Relaxed surfaces of Mg2SbN3 (Cmc21)

Miller indices refer to the conventional cell with roughly a = 10.3 Å, b = 5.9 Å, c = 5.4 Å. A slab's termination, or an adsorbate's site, needn't be the most stable one. Unless it was free, the lattice is the bulk crystal's, which may come from another functional.

A (100) slab (12 Mg, 18 N and 6 Sb atoms), relaxed in r2SCAN+rVV10:
36
Lattice="5.3432 0 0 0 5.8845 0 0 0 28.0448" pbc="T T F"
N 0.615 1.927 7.245
N 3.287 3.958 7.245
Mg 2.614 2.07 7.309
Mg 5.285 3.814 7.309
N 3.343 0.901 8.886
Sb 0.043 1.039 8.875
Sb 2.715 4.846 8.875
N 0.672 4.983 8.886
N 0.586 1.904 10.546
N 3.257 3.98 10.546
Mg 2.671 1.992 10.652
Mg 0 3.893 10.652
Mg 5.339 0.952 12.277
Mg 2.667 4.933 12.277
N 3.259 1.028 12.378
N 0.587 4.856 12.378
Sb 2.695 1.911 14.022
N 0.657 2.038 14.022
N 3.329 3.847 14.022
Sb 0.024 3.974 14.022
N 3.259 1.028 15.667
N 0.587 4.856 15.667
Mg 5.339 0.952 15.768
Mg 2.667 4.933 15.768
Mg 2.671 1.992 17.393
Mg 0 3.893 17.393
N 0.586 1.904 17.499
N 3.257 3.98 17.499
N 3.343 0.901 19.159
Sb 0.043 1.039 19.17
Sb 2.715 4.846 19.17
N 0.672 4.983 19.159
Mg 2.614 2.07 20.736
Mg 5.285 3.814 20.736
N 0.615 1.927 20.799
N 3.287 3.958 20.799

A (001) slab (8 Mg, 12 N and 4 Sb atoms), relaxed in r2SCAN+rVV10 with the first 12 atoms held:
24
Lattice="5.8845 0 0 2.9423 5.1191 0 0 0 22.9964" pbc="T T F"
Mg 1.987 1.743 9.832
Mg 4.93 3.376 9.832
Sb 4.85 0 9.86
N 3.968 1.645 10.422
N 6.911 3.474 10.422
N 0.903 0 10.493
Sb 1.034 0 12.532
Mg 3.897 1.743 12.503
Mg 6.839 3.376 12.503
N 1.916 1.645 13.094
N 4.858 3.474 13.094
N 4.982 0 13.165
Sb 0.992 0 6.882
Mg 3.883 1.752 7.516
Mg 6.825 3.367 7.516
N 1.89 1.606 7.728
N 4.832 3.513 7.728
N 4.967 0 7.823
Sb 4.943 0 15.225
Mg 1.995 1.707 15.261
Mg 4.937 3.412 15.261
N 3.985 1.662 15.536
N 6.928 3.457 15.536
N 0.974 0 15.588

A (201) slab (12 Mg, 18 N and 6 Sb atoms), relaxed in r2SCAN+rVV10 with the first 14 atoms held:
36
Lattice="5.8845 0 0 2.9423 7.3996 0 0 0 25.1379" pbc="T T F"
N 1.916 0.714 10.585
Sb 7.793 5.452 10.856
N 3.845 4.995 11.294
Mg 0.955 2.337 11.426
N 4.858 1.979 11.905
Mg 4.93 6.679 12.095
N 6.911 6.184 12.433
Sb 3.976 3.523 12.705
N 2.039 3.066 13.143
Mg 4.93 0.408 13.274
N 1.026 0.05 13.753
Mg 6.839 4.75 13.944
N 4.858 4.255 14.282
Sb 1.908 1.594 14.553
Sb 4.8 1.872 7.033
N 0.799 1.523 7.724
Mg 6.705 6.583 7.834
N 4.923 5.867 8.233
Mg 1.976 2.854 8.645
N 3.951 2.599 8.712
Sb 3.971 7.386 8.962
Mg 4.919 4.256 9.477
N 7.931 6.899 9.465
N 6.897 3.915 10.065
Mg 3.922 1.202 10.253
N 3.834 1.164 15.001
Mg 3.95 5.898 15.154
Mg 4.939 2.771 15.634
N 7.8 5.534 15.638
N 0.961 2.3 16.183
Sb 6.899 7.098 16.563
Mg 1.849 3.964 16.84
N 5.007 6.62 16.802
Mg 0.807 0.623 17.313
N 3.812 3.461 17.616
N 4.624 3.381 18.422

A (201) slab (12 Mg, 18 N and 6 Sb atoms), relaxed in r2SCAN+rVV10 with the first 14 atoms held:
36
Lattice="5.8845 0 0 2.9423 7.3996 0 0 0 25.1379" pbc="T T F"
N 1.916 0.714 10.585
Sb 7.793 5.452 10.856
N 3.845 4.995 11.294
Mg 0.955 2.337 11.426
N 4.858 1.979 11.905
Mg 4.93 6.679 12.095
N 6.911 6.184 12.433
Sb 3.976 3.523 12.705
N 2.039 3.066 13.143
Mg 4.93 0.408 13.274
N 1.026 0.05 13.753
Mg 6.839 4.75 13.944
N 4.858 4.255 14.282
Sb 1.908 1.594 14.553
Sb 4.804 1.874 7.033
N 0.802 1.521 7.723
Mg 6.705 6.58 7.835
N 4.923 5.866 8.232
Mg 1.977 2.851 8.646
N 3.953 2.596 8.712
Sb 3.972 7.384 8.963
Mg 4.919 4.255 9.478
N 7.931 6.899 9.464
N 6.898 3.915 10.063
Mg 3.923 1.2 10.255
N 3.834 1.164 15
Mg 3.95 5.899 15.155
Mg 4.939 2.772 15.638
N 7.799 5.535 15.633
N 0.963 2.302 16.182
Sb 6.898 7.095 16.562
Mg 1.871 3.962 16.827
N 5.002 6.622 16.803
Mg 0.802 0.629 17.317
N 3.796 3.415 17.618
N 4.592 3.227 18.425

A (010) slab (16 Mg, 24 N and 8 Sb atoms), relaxed in r2SCAN+rVV10:
48
Lattice="5.3432 0 0 0 10.2381 0 0 0 24.2835" pbc="T T F"
N 3.295 0 7.263
N 3.293 3.46 7.316
N 3.293 6.778 7.316
Mg 5.275 3.378 7.422
Mg 5.275 6.86 7.422
Sb 5.175 0 7.521
Sb 2.748 5.119 8.126
N 0.619 1.647 8.191
Mg 2.674 1.743 8.175
Mg 2.674 8.495 8.175
N 0.619 8.591 8.191
N 0.689 5.119 8.29
N 3.34 5.119 10.126
Mg 0.002 1.747 10.212
N 3.27 1.652 10.221
Sb 0.022 5.119 10.249
Mg 0.002 8.491 10.212
N 3.27 8.587 10.221
Sb 2.712 0 11.089
N 0.607 3.477 11.119
N 0.607 6.762 11.119
N 0.671 0 11.244
Mg 2.686 3.384 11.171
Mg 2.686 6.854 11.171
N 3.343 0 13.039
Mg 0.015 3.384 13.113
Mg 0.015 6.854 13.113
Sb 0.041 0 13.194
N 3.279 3.477 13.165
N 3.279 6.762 13.165
Sb 2.694 5.119 14.034
N 0.598 1.652 14.063
Mg 2.674 1.747 14.072
Mg 2.674 8.491 14.072
N 0.598 8.587 14.063
N 0.668 5.119 14.158
N 3.361 5.119 15.993
N 3.291 1.647 16.093
Mg 0.003 1.743 16.109
Mg 0.003 8.495 16.109
N 3.291 8.591 16.093
Sb 0.077 5.119 16.157
Sb 2.503 0 16.762
Mg 2.604 3.378 16.861
Mg 2.604 6.86 16.861
N 0.623 0 17.021
N 0.621 3.46 16.968
N 0.621 6.778 16.968
